Relaxed structures from a DFT study of an O vacancy near the interface of amorphous SiO2 on amorphous InGaZnO4 (model 2)

They can include metastable forms and reference structures, such as a clean host or a free molecule. Learned potentials proposed many of the starting structures, and made any amorphous part.

A periodic cell (Ga20In20O149Si35Zn20, charge +1, net moment 1 μB), relaxed in r2SCAN:
244
Lattice="11 0 0 0 11 0 0 0 26.7144" pbc="T T T"
In 8.42 5.95 0.083
O 3.309 9.125 0.101
In 0.116 9.155 0.142
Zn 9.145 1.267 0.282
O 7.157 1.533 0.268
O 7.371 4.072 0.479
Zn 10.699 3.727 0.69
O 6.858 7.204 0.728
O 9.823 10.63 1.02
Ga 2.568 10.634 1.14
Zn 2.651 7.592 1.228
O 9.732 7.885 1.195
O 6.663 9.698 1.169
Zn 6.094 0.566 1.548
O 4.02 6.338 1.675
O 4.251 0.091 1.831
Zn 2.374 2.635 1.789
O 1.443 9.265 1.838
O 9.598 2.518 1.868
O 1.049 4.172 2.054
O 9.114 5.416 2.076
O 1.637 0.934 2.204
Zn 10.714 6.634 2.33
In 8.506 9.288 2.269
Zn 10.583 0.796 2.516
In 7.9 3.502 2.579
In 5.776 6.755 2.569
O 3.632 3.435 2.914
O 1.508 6.906 2.898
O 6.565 1.935 3.206
In 2.875 5.324 3.188
O 7.508 7.692 3.471
Ga 4.527 10.286 3.492
O 8.91 10.876 3.542
O 6.764 5.111 3.6
Ga 1.616 8.63 3.67
O 3.512 8.788 3.736
In 0.059 3.66 3.811
Ga 8.523 6.028 3.846
O 6.325 10.244 3.839
Zn 4.789 2.422 4.037
Zn 1.904 0.877 4.332
O 0.148 1.692 4.296
O 9.132 4.134 4.396
O 4.462 6.321 4.4
O 10.107 6.793 4.399
O 3.851 0.67 4.519
Ga 7.331 0.708 4.481
O 0.893 10.055 4.632
O 1.556 4.692 5.065
Zn 6.887 8.72 5.143
Zn 10.05 0.119 5.174
Ga 5.727 5.189 5.31
Ga 3.712 7.75 5.471
O 1.783 7.809 5.546
O 8.62 1.422 5.636
O 4.56 3.688 5.578
O 5.026 9.04 5.994
Ga 2.759 3.667 6.137
In 0.236 6.37 6.136
O 6.651 6.779 6.104
O 8.322 9.633 6.101
O 6.174 1.026 6.211
O 2.343 1.85 6.273
In 9.04 3.311 6.428
O 7.029 4.266 6.382
In 4.317 0.088 6.526
Ga 1.069 9.518 6.48
O 10.963 0.01 6.94
O 3.977 6.678 7.019
O 9.531 5.363 7.088
Zn 7.873 0.446 7.307
Zn 6.15 2.74 7.265
Ga 7.724 5.838 7.31
O 2.68 9.911 7.259
Ga 0.875 1.525 7.407
O 10.888 3.071 7.431
O 10.852 8.347 7.441
Zn 5.561 7.758 7.505
Ga 9.034 8.876 7.589
O 2.795 4.141 7.902
O 8.037 2.313 8.123
O 1.054 6.114 8.179
Ga 2.962 5.987 8.364
O 8.177 7.44 8.361
O 4.431 0.614 8.586
Zn 0.078 4.494 8.747
O 8.352 10.161 8.79
Zn 3.341 2.519 8.855
O 5.387 3.072 8.993
O 7.175 5.263 9.045
O 1.673 1.441 9.066
O 5.395 8.73 9.075
Ga 0.645 7.826 9.225
In 3.521 9.72 9.174
O 2.56 7.75 9.537
Ga 8.593 2.704 9.814
O 4.158 5.766 9.805
Ga 8.699 6.177 9.807
Ga 5.642 4.656 9.902
O 0.494 9.581 10.027
Zn 9.821 10.573 10.031
O 9.474 4.389 10.144
O 9.954 1.509 10.15
O 10.311 7.072 10.227
In 7.025 8.94 10.303
In 5.263 1.329 10.43
Ga 0.693 1.972 10.5
O 3.672 2.626 10.837
O 1.029 3.81 10.78
O 7.338 2.134 11.086
Ga 3.694 7.074 11.134
O 3.48 10.587 11.063
O 7.864 7.108 11.182
O 6.084 10.611 11.326
O 8.725 9.723 11.522
Ga 2.724 3.909 11.638
O 5.878 4.729 11.733
In 1.557 10.088 11.747
Zn 10.554 4.652 11.895
O 5.293 7.847 11.887
O 0.896 1.076 12.076
O 2.977 5.668 12.233
In 9.644 7.923 12.252
O 2.695 8.251 12.273
In 7.638 0.387 12.438
Zn 6.868 3.36 12.647
O 10.768 6.273 12.834
In 6.67 6.389 12.773
In 4.395 9.636 12.755
Zn 1.458 7.011 13.152
O 0.29 9.028 13.309
O 2.558 3.391 13.404
O 6.177 1.794 13.483
O 10.3 3.411 13.544
O 8.045 4.698 13.487
O 9.005 0.705 13.844
O 8.155 7.542 13.841
O 2.42 10.471 13.802
In 0.92 2.067 13.863
O 5.591 10.435 14.22
In 3.453 5.024 14.261
O 5.274 6.147 14.435
Si 9.139 4.045 14.515
Si 1.127 9.816 14.495
Si 5.598 0.96 14.76
O 0.154 0.018 15.03
O 2.161 6.459 15.054
O 4.131 1.51 15.201
Si 9.511 10.96 15.153
O 8.904 9.49 15.341
O 8.27 2.998 15.402
Si 8.175 8.065 15.37
O 1.593 2.443 15.709
O 9.836 4.971 15.665
Si 5.295 7.155 15.74
O 4.033 8.17 15.655
O 1.449 8.873 15.762
O 6.623 8.027 15.864
Si 2.514 7.703 16.047
O 6.568 1.147 16.066
Si 3.115 2.342 16.12
O 3.826 3.914 16.191
O 9.168 0.774 16.498
Si 7.968 1.847 16.489
O 8.976 7.232 16.491
Si 9.411 5.773 17
O 5.046 6.146 16.988
Si 4.608 4.668 17.452
O 3.091 1.776 17.623
O 2.499 7.383 17.622
O 8.186 5.081 17.812
O 5.889 3.833 17.889
O 7.989 2.437 18
O 10.616 5.938 18.071
Si 7.394 3.849 18.485
O 0.68 0.668 18.591
O 3.61 4.723 18.699
Si 2.011 1.631 18.803
Si 2.51 7.778 19.186
O 1.431 3.062 19.259
O 10.062 9.516 19.297
O 2.889 9.329 19.417
Si 10.849 6.3 19.63
O 1.072 7.343 19.775
Si 10.902 10.854 19.759
O 2.953 0.964 19.944
O 3.586 6.934 20.04
O 7.398 3.964 20.102
Si 3.74 5.341 20.195
O 9.596 7.093 20.302
O 0.079 4.942 20.483
Si 9.389 8.669 20.53
Si 2.668 10.493 20.532
O 9.782 0.647 20.668
Si 1.239 3.828 20.664
O 5.184 5.14 20.827
O 1.079 10.462 20.84
O 7.774 8.835 20.854
O 2.604 4.609 21.076
Si 6.517 4.451 21.369
O 0.892 2.696 21.763
O 3.608 10.331 21.805
O 10.029 9.364 21.89
Si 9.607 10.953 22.145
O 7.32 5.593 22.206
O 6.083 3.206 22.296
Si 7.391 9.265 22.372
O 5.841 9.395 22.697
O 8.099 10.684 22.74
Si 4.63 10.45 23.032
O 10.318 0.964 23.158
Si 0.312 2.25 23.196
O 5.238 0.932 23.276
O 8.082 8.001 23.375
O 9.624 5.927 23.499
Si 8.027 6.195 23.503
Si 5.523 2.491 23.626
O 10.55 3.533 23.798
O 1.496 1.745 24.178
O 4.137 3.134 24.226
O 1.099 5.667 24.3
O 3.825 9.962 24.334
Si 10.62 5.019 24.421
O 6.664 2.756 24.764
O 3.172 7.393 24.766
O 7.377 5.912 24.906
Si 8.995 8.323 24.896
O 10.406 9.028 24.875
Si 2.145 6.282 25.391
Si 3.888 8.727 25.376
O 5.462 8.456 25.61
Si 3.671 3.498 25.742
O 7.897 9.123 25.748
Si 1.284 1.497 25.77
O 3.051 4.976 25.852
O 10.131 4.962 25.978
O 10.863 2.077 26.259
O 1.534 10.988 26.278
O 2.518 2.472 26.396
Si 6.552 2.935 26.381
O 1.336 7.01 26.587
O 4.957 3.176 26.693
Si 6.638 8.625 26.67

A periodic cell (Ga20In20O149Si35Zn20, charge +1, net moment 1 μB), relaxed in r2SCAN:
244
Lattice="11 0 0 0 11 0 0 0 26.7144" pbc="T T T"
In 0.048 9.019 0.109
O 3.273 9.08 0.06
O 7.11 1.538 0.233
Zn 9.101 1.194 0.269
In 8.534 5.96 0.31
O 7.368 4.119 0.407
Zn 10.676 3.655 0.656
O 6.866 7.171 0.679
O 9.76 10.518 0.955
Ga 2.509 10.577 1.106
Zn 2.622 7.547 1.227
O 9.66 7.748 1.166
O 6.587 9.665 1.152
Zn 6.039 0.567 1.525
O 4.005 6.304 1.66
O 4.201 0.047 1.797
O 9.532 2.45 1.804
Zn 2.316 2.582 1.805
O 1.393 9.196 1.803
O 1.002 4.116 2.024
O 1.573 0.873 2.153
O 9.151 5.316 2.193
In 8.445 9.254 2.279
Zn 10.542 0.755 2.497
Zn 10.687 6.621 2.459
In 7.891 3.444 2.625
In 5.748 6.729 2.584
O 3.613 3.392 2.876
O 1.505 6.871 2.908
O 6.533 1.884 3.184
In 2.876 5.282 3.196
O 7.497 7.649 3.46
Ga 4.513 10.255 3.466
O 8.909 10.859 3.513
O 6.743 5.069 3.611
Ga 1.613 8.606 3.67
O 3.504 8.754 3.711
In 0.059 3.658 3.84
O 6.318 10.205 3.82
Ga 8.483 5.973 3.942
Zn 4.761 2.395 4.026
Zn 1.881 0.847 4.331
O 0.136 1.67 4.264
O 9.111 4.081 4.44
O 4.449 6.29 4.405
O 10.073 6.774 4.446
O 3.829 0.638 4.494
Ga 7.307 0.675 4.485
O 0.882 10.032 4.625
O 1.566 4.673 5.071
Zn 6.871 8.69 5.149
Zn 10.043 0.104 5.169
Ga 5.707 5.158 5.334
Ga 3.706 7.723 5.475
O 1.782 7.794 5.549
O 8.605 1.388 5.632
O 4.546 3.652 5.566
O 5.012 9.019 5.988
Ga 2.754 3.634 6.148
O 6.661 6.753 6.1
O 8.315 9.605 6.095
O 6.16 1 6.204
In 0.241 6.349 6.169
O 2.338 1.814 6.279
O 7.012 4.243 6.41
In 4.292 0.081 6.518
In 9.037 3.273 6.459
Ga 1.065 9.499 6.482
O 10.958 10.993 6.938
O 3.989 6.651 7.025
O 9.529 5.333 7.126
Zn 7.861 0.415 7.306
Zn 6.143 2.706 7.284
Ga 7.716 5.812 7.332
O 2.67 9.9 7.268
Ga 0.878 1.496 7.431
O 10.892 3.044 7.451
Zn 5.561 7.75 7.51
O 10.856 8.329 7.455
Ga 9.034 8.853 7.586
O 2.804 4.117 7.909
O 8.036 2.282 8.137
O 1.069 6.103 8.208
Ga 2.975 5.96 8.374
O 8.172 7.425 8.368
O 4.429 0.617 8.584
Zn 0.063 4.489 8.749
O 8.362 10.144 8.79
Zn 3.343 2.503 8.875
O 5.396 3.06 9.017
O 1.671 1.425 9.093
O 7.181 5.249 9.075
O 5.403 8.736 9.077
Ga 0.661 7.824 9.243
In 3.525 9.723 9.18
O 2.577 7.753 9.554
Ga 8.599 2.704 9.822
O 4.163 5.757 9.819
Ga 8.707 6.177 9.82
Ga 5.645 4.645 9.927
O 0.515 9.581 10.044
Zn 9.841 10.568 10.015
O 9.956 1.505 10.175
O 9.483 4.387 10.163
O 10.318 7.077 10.24
In 7.034 8.945 10.307
In 5.26 1.319 10.444
Ga 0.693 1.982 10.522
O 1.036 3.815 10.809
O 3.677 2.631 10.858
O 7.348 2.148 11.099
Ga 3.703 7.092 11.133
O 3.504 10.607 11.072
O 7.88 7.118 11.196
O 6.108 10.614 11.35
O 8.748 9.736 11.527
Ga 2.735 3.923 11.651
O 5.875 4.74 11.765
In 1.578 10.113 11.761
Zn 10.568 4.667 11.91
O 5.306 7.856 11.89
O 0.906 1.096 12.104
O 2.978 5.692 12.235
In 9.662 7.94 12.256
O 2.716 8.278 12.29
In 7.687 0.41 12.424
Zn 6.879 3.37 12.657
In 6.688 6.406 12.783
In 4.426 9.655 12.76
O 10.78 6.289 12.853
Zn 1.468 7.041 13.154
O 0.303 9.053 13.33
O 2.587 3.423 13.428
O 6.228 1.795 13.502
O 8.054 4.705 13.515
O 10.316 3.418 13.575
O 2.43 10.503 13.822
O 8.996 0.73 13.889
In 0.956 2.092 13.89
O 8.173 7.568 13.86
In 3.483 5.076 14.249
O 5.591 10.444 14.256
Si 9.154 4.059 14.536
O 5.297 6.2 14.453
Si 1.137 9.849 14.51
Si 5.632 0.972 14.774
O 0.168 0.055 15.054
O 2.181 6.493 15.065
O 4.171 1.557 15.194
Si 9.525 10.988 15.186
Si 8.19 8.097 15.384
O 8.946 9.508 15.381
O 8.293 3.035 15.464
O 1.643 2.478 15.739
O 9.859 5.002 15.671
O 4.044 8.215 15.675
Si 5.315 7.213 15.751
O 1.456 8.907 15.784
O 6.637 8.094 15.875
O 6.584 1.169 16.097
Si 3.176 2.405 16.113
Si 2.526 7.739 16.052
O 3.892 3.973 16.187
O 9.181 0.797 16.542
Si 7.979 1.87 16.531
O 8.957 7.246 16.519
Si 9.448 5.8 17.005
O 5.091 6.209 17.011
Si 4.65 4.729 17.459
O 3.193 1.876 17.633
O 2.515 7.416 17.631
O 5.929 3.913 17.947
O 8.276 5.091 17.881
O 10.684 5.999 18.04
O 7.983 2.454 18.055
O 0.761 0.731 18.47
Si 7.434 3.888 18.534
O 3.638 4.78 18.7
Si 2.07 1.705 18.762
O 10.107 9.578 19.13
O 1.448 3.112 19.242
Si 2.531 7.831 19.184
O 2.921 9.38 19.409
Si 10.882 6.354 19.6
Si 10.933 10.925 19.603
O 1.089 7.41 19.787
O 2.972 1.023 19.927
O 3.601 6.991 20.052
O 7.429 4.04 20.167
Si 3.752 5.398 20.192
O 9.599 7.159 20.227
Si 9.392 8.749 20.345
O 9.795 0.742 20.471
O 0.095 4.998 20.461
Si 2.656 10.555 20.499
Si 1.254 3.878 20.645
O 7.756 8.932 20.592
O 1.055 10.53 20.738
O 5.195 5.208 20.849
O 2.616 4.659 21.068
Si 6.481 4.459 21.404
O 0.911 2.749 21.747
O 9.976 9.459 21.719
O 3.525 10.4 21.824
Si 9.574 0.053 21.937
Si 7.353 9.397 22.088
O 6.019 3.189 22.269
O 7.197 5.57 22.413
O 5.824 9.446 22.512
O 8.031 10.822 22.458
O 10.29 0.978 23.016
Si 4.612 10.458 22.994
Si 0.313 2.236 23.149
O 8.098 8.137 23.084
O 5.237 0.922 23.296
O 9.711 5.824 23.253
Si 8.226 6.374 23.288
Si 5.487 2.49 23.625
O 10.529 3.478 23.798
O 1.462 1.675 24.136
O 4.095 3.116 24.215
O 1.087 5.617 24.268
O 3.879 9.898 24.301
Si 10.609 4.981 24.364
O 6.639 2.828 24.735
O 3.114 7.355 24.708
Si 8.674 8.335 24.756
O 8.073 6.741 24.906
O 10.201 8.6 24.91
Si 3.851 8.663 25.345
Si 2.113 6.244 25.37
O 5.401 8.294 25.601
Si 1.252 1.438 25.737
Si 3.63 3.463 25.741
O 7.726 9.219 25.655
O 3.015 4.945 25.845
O 10.056 4.962 25.901
O 10.829 2.025 26.216
O 1.481 10.918 26.22
O 2.488 2.416 26.36
Si 6.535 2.956 26.368
O 1.304 6.984 26.557
O 4.934 3.176 26.675
Si 6.558 8.597 26.661

A periodic cell (Ga20In20O149Si35Zn20, charge +2), relaxed in HSE06:
244
Lattice="11 0 0 0 11 0 0 0 26.7144" pbc="T T T"
O 3.268 9.096 0.049
In 0.046 9.021 0.114
Zn 9.091 1.181 0.242
O 7.091 1.543 0.234
In 8.523 5.953 0.289
O 7.351 4.115 0.421
Zn 10.65 3.646 0.654
O 6.881 7.164 0.684
O 9.759 10.513 0.951
Ga 2.506 10.588 1.103
Zn 2.646 7.558 1.21
O 9.666 7.755 1.182
O 6.606 9.644 1.154
Zn 6.025 0.546 1.493
O 4.033 6.326 1.686
O 4.202 0.034 1.811
O 9.502 2.433 1.783
Zn 2.298 2.61 1.779
O 1.393 9.203 1.799
O 0.96 4.123 2.037
O 1.59 0.887 2.154
O 9.147 5.315 2.161
In 8.455 9.249 2.26
Zn 10.719 6.597 2.422
Zn 10.545 0.759 2.479
In 7.896 3.436 2.612
In 5.78 6.713 2.581
O 3.564 3.407 2.901
O 1.53 6.876 2.896
O 6.538 1.904 3.197
In 2.899 5.309 3.206
O 7.506 7.643 3.447
Ga 4.511 10.268 3.485
O 8.905 10.831 3.503
O 6.768 5.072 3.601
Ga 1.63 8.611 3.663
O 3.51 8.765 3.723
O 6.314 10.214 3.82
In 0.078 3.652 3.856
Ga 8.508 5.962 3.904
Zn 4.748 2.405 4.023
O 0.127 1.673 4.236
Zn 1.88 0.854 4.342
O 9.129 4.069 4.405
O 4.472 6.306 4.396
O 10.095 6.741 4.415
O 3.839 0.641 4.522
Ga 7.307 0.675 4.476
O 0.896 10.028 4.619
O 1.559 4.688 5.055
Zn 6.886 8.694 5.146
Zn 10.041 0.101 5.159
Ga 5.72 5.167 5.329
O 4.539 3.689 5.541
Ga 3.713 7.733 5.473
O 1.785 7.796 5.535
O 8.602 1.389 5.612
O 5.027 9.018 5.982
Ga 2.756 3.663 6.14
O 6.659 6.742 6.093
O 8.331 9.602 6.091
O 6.169 0.999 6.211
O 2.308 1.862 6.242
In 0.239 6.384 6.159
In 9.024 3.269 6.43
O 7.024 4.238 6.39
In 4.328 0.06 6.534
Ga 1.081 9.519 6.479
O 10.986 0.015 6.912
O 3.976 6.671 7.018
O 9.533 5.336 7.055
Zn 7.876 0.415 7.304
Zn 6.167 2.708 7.297
Ga 7.73 5.81 7.314
O 2.693 9.901 7.261
Ga 0.874 1.53 7.414
O 10.871 3.061 7.404
O 10.865 8.351 7.438
Zn 5.558 7.742 7.511
Ga 9.038 8.856 7.588
O 2.813 4.151 7.891
O 8.048 2.288 8.128
O 1.05 6.111 8.175
O 8.191 7.408 8.325
Ga 2.959 5.992 8.373
O 4.423 0.621 8.583
Zn 0.001 4.518 8.696
O 8.363 10.135 8.783
Zn 3.329 2.546 8.887
O 5.393 3.078 9.011
O 7.168 5.27 9.047
O 1.657 1.482 9.074
O 5.413 8.756 9.061
Ga 0.645 7.84 9.242
In 3.533 9.719 9.182
O 2.555 7.754 9.531
Ga 8.599 2.7 9.822
O 4.163 5.786 9.806
Ga 8.681 6.197 9.815
Ga 5.639 4.668 9.915
Zn 9.811 10.573 10.044
O 9.472 4.398 10.126
O 0.491 9.587 10.052
O 9.96 1.512 10.162
O 10.288 7.098 10.213
In 6.997 8.965 10.335
In 5.262 1.346 10.424
Ga 0.69 1.985 10.53
O 1.034 3.803 10.845
O 3.695 2.653 10.858
O 7.343 2.147 11.09
Ga 3.691 7.08 11.15
O 3.47 10.578 11.061
O 7.851 7.137 11.183
O 6.079 10.647 11.321
O 8.7 9.739 11.532
Ga 2.725 3.908 11.681
O 5.908 4.762 11.738
In 1.555 10.107 11.761
Zn 10.56 4.662 11.914
O 5.286 7.874 11.889
O 0.913 1.098 12.107
O 2.992 5.674 12.246
In 9.632 7.948 12.253
O 2.692 8.264 12.271
In 7.624 0.407 12.448
Zn 6.88 3.382 12.655
O 10.762 6.309 12.807
In 6.67 6.418 12.783
In 4.378 9.653 12.761
Zn 1.444 7.048 13.173
O 0.289 9.047 13.315
O 6.207 1.814 13.497
O 2.58 3.426 13.452
O 8.049 4.7 13.53
O 10.305 3.412 13.575
O 8.15 7.569 13.846
O 2.414 10.477 13.806
O 8.95 0.685 13.89
In 0.944 2.1 13.893
O 5.578 10.465 14.204
In 3.46 5.078 14.274
O 5.275 6.199 14.44
Si 9.146 4.045 14.546
Si 1.115 9.843 14.5
Si 5.616 0.979 14.763
O 0.144 0.048 15.028
O 2.169 6.502 15.064
O 4.16 1.552 15.196
Si 9.503 10.962 15.185
Si 8.172 8.079 15.379
O 8.954 9.473 15.385
O 8.298 3.012 15.467
O 1.639 2.454 15.735
O 9.862 4.981 15.675
Si 5.299 7.209 15.74
O 4.032 8.214 15.657
O 1.442 8.906 15.771
O 6.617 8.092 15.855
O 6.574 1.155 16.078
Si 3.167 2.397 16.118
Si 2.517 7.749 16.051
O 3.876 3.968 16.191
O 9.159 0.767 16.538
Si 7.966 1.848 16.529
O 8.916 7.205 16.504
Si 9.444 5.78 17.006
O 5.072 6.203 16.991
Si 4.648 4.725 17.455
O 3.19 1.876 17.637
O 2.519 7.437 17.627
O 5.936 3.919 17.922
O 8.297 5.054 17.893
O 10.678 6.018 18.03
O 7.958 2.427 18.052
O 0.77 0.735 18.477
Si 7.429 3.867 18.531
O 3.655 4.779 18.707
Si 2.076 1.704 18.772
O 10.113 9.591 19.13
Si 2.539 7.838 19.182
O 1.459 3.109 19.255
O 2.93 9.382 19.418
Si 10.887 6.367 19.588
Si 10.942 10.931 19.605
O 1.097 7.414 19.774
O 2.982 1.021 19.931
O 3.607 6.994 20.043
O 7.409 4.027 20.161
Si 3.757 5.405 20.195
O 9.613 7.175 20.225
Si 9.402 8.762 20.339
O 0.1 5.01 20.442
O 9.805 0.753 20.465
Si 2.661 10.556 20.502
Si 1.256 3.894 20.643
O 7.766 8.937 20.585
O 1.061 10.535 20.74
O 5.191 5.218 20.867
O 2.615 4.674 21.066
Si 6.479 4.463 21.402
O 9.973 9.476 21.716
O 0.9 2.785 21.76
O 3.525 10.404 21.832
Si 9.575 0.069 21.925
Si 7.363 9.411 22.072
O 6.026 3.2 22.279
O 7.206 5.574 22.405
O 8.034 10.834 22.447
O 5.837 9.458 22.5
O 10.28 0.998 23.008
Si 4.625 10.465 22.983
Si 0.3 2.252 23.147
O 8.105 8.146 23.084
O 5.241 0.929 23.295
O 9.708 5.833 23.263
Si 8.225 6.383 23.279
Si 5.487 2.494 23.621
O 10.521 3.484 23.822
O 1.445 1.683 24.135
O 4.095 3.117 24.211
O 1.075 5.626 24.281
O 3.915 9.901 24.302
Si 10.6 4.989 24.368
O 6.629 2.832 24.743
O 3.105 7.37 24.702
Si 8.667 8.339 24.746
O 8.072 6.749 24.9
O 10.186 8.608 24.94
Si 3.852 8.67 25.339
Si 2.112 6.256 25.361
O 5.386 8.268 25.633
O 7.71 9.212 25.646
Si 1.247 1.449 25.73
Si 3.626 3.477 25.725
O 3.022 4.962 25.832
O 10.046 4.974 25.908
O 10.827 2.022 26.224
O 1.484 10.936 26.226
O 2.474 2.442 26.353
Si 6.517 2.959 26.368
O 1.316 6.991 26.559
O 4.92 3.186 26.673
Si 6.561 8.584 26.657

A periodic cell (Ga20In20O149Si35Zn20, charge +1, net moment 1 μB), relaxed in HSE06:
244
Lattice="11 0 0 0 11 0 0 0 26.7144" pbc="T T T"
In 8.334 5.852 0.095
In 0.095 8.981 0.148
O 3.403 9.11 0.081
Zn 9.122 1.188 0.245
O 7.107 1.441 0.216
O 7.333 3.974 0.457
Zn 10.63 3.69 0.663
O 6.747 7.053 0.762
O 9.838 10.544 0.957
O 6.785 9.604 1.07
Ga 2.568 10.617 1.08
Zn 2.71 7.587 1.219
O 9.766 7.803 1.297
Zn 6.08 0.418 1.464
Zn 2.304 2.653 1.738
O 4.014 6.297 1.723
O 4.252 0.031 1.828
O 9.536 2.437 1.801
O 1.481 9.229 1.79
O 0.955 4.167 2.055
O 9.053 5.34 2.065
O 1.647 0.914 2.156
In 8.549 9.228 2.268
Zn 10.593 0.767 2.45
Zn 10.732 6.515 2.364
In 7.895 3.439 2.578
In 5.759 6.699 2.624
O 3.528 3.399 2.946
O 1.52 6.885 2.908
O 6.56 1.914 3.212
In 2.872 5.313 3.22
O 7.503 7.644 3.477
Ga 4.52 10.264 3.501
O 8.922 10.828 3.512
O 6.754 5.063 3.625
Ga 1.636 8.613 3.641
O 3.522 8.759 3.741
Ga 8.505 5.97 3.831
O 6.327 10.213 3.794
In 0.076 3.643 3.856
Zn 4.774 2.405 4.003
O 0.152 1.666 4.236
Zn 1.909 0.857 4.297
Ga 7.333 0.669 4.445
O 9.127 4.063 4.376
O 4.456 6.292 4.432
O 10.105 6.683 4.396
O 3.852 0.642 4.528
O 0.912 10.028 4.607
Zn 10.071 0.119 5.14
O 1.556 4.679 5.077
Zn 6.888 8.691 5.136
Ga 5.733 5.154 5.33
Ga 3.709 7.736 5.484
O 1.78 7.8 5.544
O 8.607 1.374 5.613
O 4.562 3.668 5.56
O 5.033 9.024 5.984
Ga 2.773 3.652 6.138
In 0.249 6.371 6.13
O 6.639 6.731 6.127
O 8.314 9.595 6.106
O 6.171 0.987 6.223
O 2.33 1.851 6.26
In 9.011 3.26 6.401
O 7.037 4.229 6.402
In 4.322 0.069 6.536
Ga 1.087 9.509 6.466
O 10.992 0.005 6.905
O 3.953 6.701 7.047
O 9.539 5.325 7.075
Zn 7.867 0.4 7.288
Zn 6.16 2.699 7.287
Ga 7.73 5.803 7.321
O 2.693 9.897 7.266
Ga 0.878 1.523 7.404
O 10.859 3.043 7.376
O 10.864 8.349 7.441
Zn 5.556 7.745 7.512
Ga 9.041 8.85 7.588
O 2.822 4.146 7.89
O 8.047 2.277 8.125
O 1.041 6.107 8.17
O 8.2 7.402 8.336
Ga 2.946 5.981 8.38
O 4.417 0.613 8.595
Zn 10.927 4.539 8.621
O 8.363 10.127 8.791
Zn 3.323 2.539 8.886
O 5.394 3.072 9.01
O 1.646 1.484 9.074
O 7.162 5.269 9.059
O 5.412 8.744 9.074
Ga 0.637 7.831 9.235
In 3.533 9.705 9.181
O 2.545 7.745 9.548
Ga 8.595 2.695 9.814
O 4.145 5.769 9.822
Ga 8.676 6.196 9.822
Ga 5.631 4.662 9.916
Zn 9.813 10.574 10.043
O 9.472 4.394 10.12
O 0.484 9.579 10.052
O 9.954 1.511 10.174
O 10.288 7.091 10.225
In 7.015 8.975 10.318
In 5.269 1.343 10.418
Ga 0.685 1.985 10.533
O 3.7 2.642 10.859
O 1.04 3.785 10.89
O 7.343 2.146 11.094
O 3.467 10.558 11.065
Ga 3.676 7.069 11.159
O 7.844 7.142 11.184
O 6.081 10.642 11.32
O 8.704 9.74 11.536
Ga 2.735 3.893 11.694
O 5.904 4.754 11.741
In 1.55 10.092 11.758
Zn 10.565 4.664 11.905
O 5.268 7.859 11.906
O 0.91 1.082 12.105
O 2.985 5.662 12.264
In 9.628 7.945 12.254
O 2.677 8.25 12.284
In 7.623 0.406 12.448
Zn 6.881 3.379 12.66
O 10.749 6.303 12.819
In 6.661 6.415 12.78
In 4.372 9.641 12.765
Zn 1.437 7.029 13.182
O 0.281 9.042 13.317
O 6.196 1.812 13.501
O 2.606 3.4 13.464
O 8.053 4.7 13.526
O 10.311 3.414 13.576
O 8.138 7.568 13.842
O 2.412 10.468 13.809
O 8.959 0.69 13.88
In 0.945 2.095 13.882
O 5.569 10.463 14.207
In 3.46 5.062 14.288
O 5.278 6.177 14.447
Si 9.152 4.049 14.544
Si 1.113 9.832 14.499
Si 5.609 0.976 14.769
O 0.141 0.034 15.03
O 2.163 6.486 15.071
O 4.156 1.542 15.222
Si 9.501 10.962 15.176
Si 8.164 8.078 15.374
O 8.929 9.481 15.371
O 8.299 3.008 15.452
O 4.03 8.198 15.647
O 1.622 2.438 15.73
O 9.863 4.982 15.679
Si 5.295 7.191 15.744
O 1.44 8.892 15.767
O 6.612 8.076 15.86
O 6.58 1.149 16.073
Si 3.146 2.381 16.134
Si 2.516 7.736 16.052
O 3.845 3.957 16.208
O 9.163 0.768 16.529
Si 7.97 1.849 16.52
O 8.928 7.213 16.489
Si 9.435 5.786 17.007
O 5.056 6.189 16.994
Si 4.638 4.709 17.464
O 3.146 1.852 17.648
O 2.526 7.43 17.626
O 5.932 3.89 17.879
O 8.265 5.062 17.858
O 7.97 2.431 18.037
O 10.65 6.027 18.049
O 0.724 0.731 18.507
Si 7.419 3.865 18.514
O 3.669 4.763 18.729
Si 2.036 1.695 18.793
Si 2.54 7.835 19.183
O 10.041 9.596 19.2
O 1.444 3.114 19.265
O 2.916 9.384 19.412
Si 10.877 6.387 19.607
Si 10.895 10.929 19.643
O 1.097 7.424 19.764
O 2.939 1.012 19.952
O 3.604 6.988 20.042
O 7.395 4.022 20.127
Si 3.771 5.401 20.217
O 9.63 7.19 20.272
Si 9.36 8.76 20.429
O 9.776 0.789 20.481
O 0.103 5.028 20.45
Si 2.624 10.54 20.513
Si 1.246 3.905 20.654
O 7.731 8.855 20.691
O 1.026 10.505 20.75
O 5.204 5.23 20.882
O 2.618 4.668 21.075
Si 6.545 4.539 21.404
O 0.85 2.808 21.762
O 9.91 9.541 21.79
O 3.479 10.368 21.84
Si 9.472 0.143 21.946
O 7.363 5.675 22.236
Si 7.324 9.36 22.174
O 6.103 3.28 22.308
O 7.916 10.871 22.383
O 5.781 9.441 22.537
O 10.13 1.135 23.014
Si 4.594 10.484 22.975
O 5.199 0.969 23.186
Si 0.212 2.347 23.163
O 8.047 8.174 23.276
O 9.655 6.1 23.537
Si 8.062 6.362 23.508
Si 5.504 2.51 23.584
O 10.505 3.642 23.803
O 1.363 1.728 24.116
O 4.116 3.144 24.183
O 1.119 5.701 24.303
O 3.899 9.976 24.327
Si 10.609 5.13 24.429
Si 8.955 9.067 24.589
O 6.63 2.711 24.745
O 3.242 7.404 24.744
O 7.441 6.035 24.91
O 10.486 8.817 24.876
Si 2.196 6.308 25.361
Si 3.972 8.732 25.351
O 5.564 8.481 25.541
Si 1.25 1.492 25.718
Si 3.652 3.502 25.696
O 3.099 5.003 25.817
O 8.12 8.552 25.863
O 10.12 5.043 25.99
O 1.584 0.007 26.222
O 10.828 2.048 26.232
O 2.451 2.526 26.321
Si 6.505 2.851 26.359
O 1.401 7.029 26.567
O 4.913 3.116 26.657
Si 6.702 8.452 26.653
